Relaxed surfaces of CaHg2O2 (C2/m)

Miller indices refer to the conventional cell with roughly a = 6.1 Å, b = 3.6 Å, c = 17.0 Å, beta = 93.8°. A slab's termination, or an adsorbate's site, needn't be the most stable one. Unless it was free, the lattice is the bulk crystal's, which may come from another functional.

A (10-1) slab (8 Ca, 16 Hg and 16 O atoms), relaxed in r2SCAN:
40
Lattice="3.5713 0 0 0 17.7041 0 0 0 26.5202" pbc="T T F"
Hg 0 4.336 7.508
O 0 2.348 7.64
Hg 0 6.902 7.62
O 0 8.875 7.914
Ca 1.786 1.441 8.683
Ca 1.786 10.007 8.73
O 0 11.359 9.493
Hg 0 13.355 9.641
O 0 0.223 9.732
Hg 0 15.924 9.756
O 1.786 2.623 10.624
Hg 1.786 4.626 10.645
Hg 1.786 7.19 10.756
O 1.786 9.193 10.889
Ca 0 1.578 11.731
Ca 0 10.46 11.731
O 1.786 11.71 12.596
Hg 1.786 13.708 12.701
Hg 1.786 16.272 12.83
O 1.786 0.567 12.899
O 0 2.982 13.622
Hg 0 4.982 13.69
Hg 0 7.546 13.819
O 0 9.543 13.925
Ca 1.786 1.971 14.789
Ca 1.786 10.794 14.789
O 0 12.06 15.631
Hg 0 14.063 15.765
O 0 0.927 15.897
Hg 0 16.627 15.875
O 1.786 3.326 16.788
Hg 1.786 5.329 16.764
Hg 1.786 7.899 16.879
O 1.786 9.894 17.028
Ca 0 2.108 17.837
Ca 0 11.246 17.79
O 1.786 12.378 18.606
O 1.786 1.201 18.88
Hg 1.786 14.352 18.9
Hg 1.786 16.918 19.012

A (100) slab (8 Ca, 16 Hg and 16 O atoms), relaxed in r2SCAN:
40
Lattice="3.5713 0 0 0 17.3395 0 0 0 26.4179" pbc="T T F"
O 0 9.712 7.348
Hg 1.786 11.187 7.311
O 1.786 0.62 7.948
Hg 1.786 13.564 8.435
Hg 1.786 2.483 8.618
Ca 1.786 8.582 8.705
Ca 0 16.805 8.722
O 1.786 15.357 9.448
Hg 1.786 4.878 9.55
O 0 9.106 10.022
O 1.786 6.786 10.223
Hg 0 11.03 10.555
O 0 0.247 10.851
Hg 0 13.35 11.567
Hg 0 2.046 11.74
Ca 0 7.597 11.663
Ca 1.786 16.303 11.678
O 0 15.069 12.574
Hg 0 4.362 12.84
O 1.786 8.616 12.848
O 0 6.229 13.57
Hg 1.786 10.483 13.578
O 1.786 17.115 13.844
Hg 1.786 12.798 14.678
Ca 0 15.882 14.74
Ca 1.786 7.247 14.755
Hg 1.786 1.495 14.851
O 1.786 14.598 15.566
Hg 1.786 3.815 15.863
O 0 8.059 16.195
O 1.786 5.739 16.396
Hg 0 9.967 16.868
O 0 16.827 16.97
Ca 0 6.263 17.713
Ca 1.786 15.379 17.695
Hg 0 12.362 17.8
Hg 0 1.28 17.983
O 0 14.225 18.47
Hg 0 3.658 19.107
O 1.786 5.133 19.07

A (001) slab (4 Ca, 8 Hg and 8 O atoms), relaxed in r2SCAN with the first 8 atoms held:
20
Lattice="3.5713 0 0 0 6.1233 0 0 0 32.2416" pbc="T T F"
Hg 1.786 2.345 13.641
Hg 0 5.406 13.641
Hg 1.786 1.518 16.083
Hg 0 4.58 16.083
O 1.786 0.948 18.01
O 0 4.009 18.01
Ca 1.786 3.028 19.186
Ca 0 6.089 19.186
Hg 0 5.923 8.356
O 1.786 0.908 9.219
O 0 4.145 9.505
Ca 0 2.107 10.444
Ca 1.786 5.05 10.724
O 1.786 2.998 11.73
O 0 0.08 11.787
O 0 2.037 20.344
O 1.786 5.072 20.334
Hg 0 1.439 22.323
Hg 1.786 5.329 22.391
Hg 1.786 3.094 24.105

A (20-1) slab (16 Ca, 32 Hg and 32 O atoms), relaxed in r2SCAN:
80
Lattice="7.1425 0 0 -1.7856 17.2532 0 0 0 27.2442" pbc="T T F"
Ca 1.785 8.858 7.719
O 5.354 1.117 8
O 1.788 1.155 8.053
Hg 5.353 3.086 8.279
O 0.074 9.845 8.447
O 3.495 9.848 8.447
Hg 1.788 3.086 8.476
Hg -0.028 11.767 8.947
Hg 3.601 11.769 8.948
Ca -0.008 0.211 9.071
Ca 3.579 0.201 9.072
Hg 5.355 5.516 9.107
Hg 1.786 5.565 9.105
O 1.787 7.556 9.48
Hg -0.041 14.239 9.617
Hg 3.614 14.24 9.622
O -0.005 16.202 10.041
O 5.358 7.246 10.103
O 3.576 16.202 10.055
Ca -0.051 8.72 10.544
Ca 3.623 8.72 10.543
O -0.002 1.312 11.046
O 3.574 1.308 11.046
Hg -0.031 3.267 11.541
Hg 3.6 3.264 11.54
O 1.785 9.931 11.461
O 5.356 9.971 11.467
Hg 1.787 11.879 11.943
Hg 5.359 11.907 11.993
Ca 1.785 0.185 12.096
Ca 5.357 0.186 12.106
Hg -0.052 5.761 12.177
Hg 3.621 5.759 12.177
Hg 1.788 14.368 12.63
O 0.025 7.692 12.719
O 3.548 7.69 12.719
Hg 5.358 14.386 12.678
O 1.786 16.309 13.187
O 5.356 16.331 13.197
Ca 1.786 8.913 13.621
Ca 5.357 8.896 13.623
O 1.786 1.477 14.047
O 5.357 1.5 14.057
O -0.025 10.117 14.526
O 3.595 10.119 14.526
Hg 1.785 3.422 14.566
Hg 5.355 3.44 14.614
Ca 0 0.371 15.148
Ca 3.571 0.369 15.139
Hg 0.052 12.047 15.067
Hg 3.522 12.05 15.067
Hg 1.784 5.901 15.251
Hg 5.355 5.929 15.301
Hg 0.031 14.542 15.703
Hg 3.542 14.545 15.704
O 1.786 7.838 15.777
O 5.357 7.878 15.783
O 0.002 16.497 16.198
O 3.568 16.501 16.198
Ca 0.051 9.088 16.7
Ca 3.52 9.088 16.701
O 1.784 10.562 17.142
O 0.005 1.607 17.203
O 3.567 1.607 17.19
Hg 0.041 3.57 17.628
Hg 3.529 3.569 17.622
O 5.355 10.253 17.764
Hg 5.357 12.244 18.139
Hg 1.787 12.293 18.137
Ca 1.794 0.344 18.173
Ca 5.349 0.354 18.172
Hg 0.028 6.042 18.297
Hg 3.542 6.04 18.296
O -0.074 7.963 18.798
O 3.647 7.961 18.797
Hg 5.355 14.723 18.768
Hg 1.79 14.722 18.965
O 1.788 16.692 19.245
O 5.354 16.653 19.191
Ca 5.357 8.951 19.526
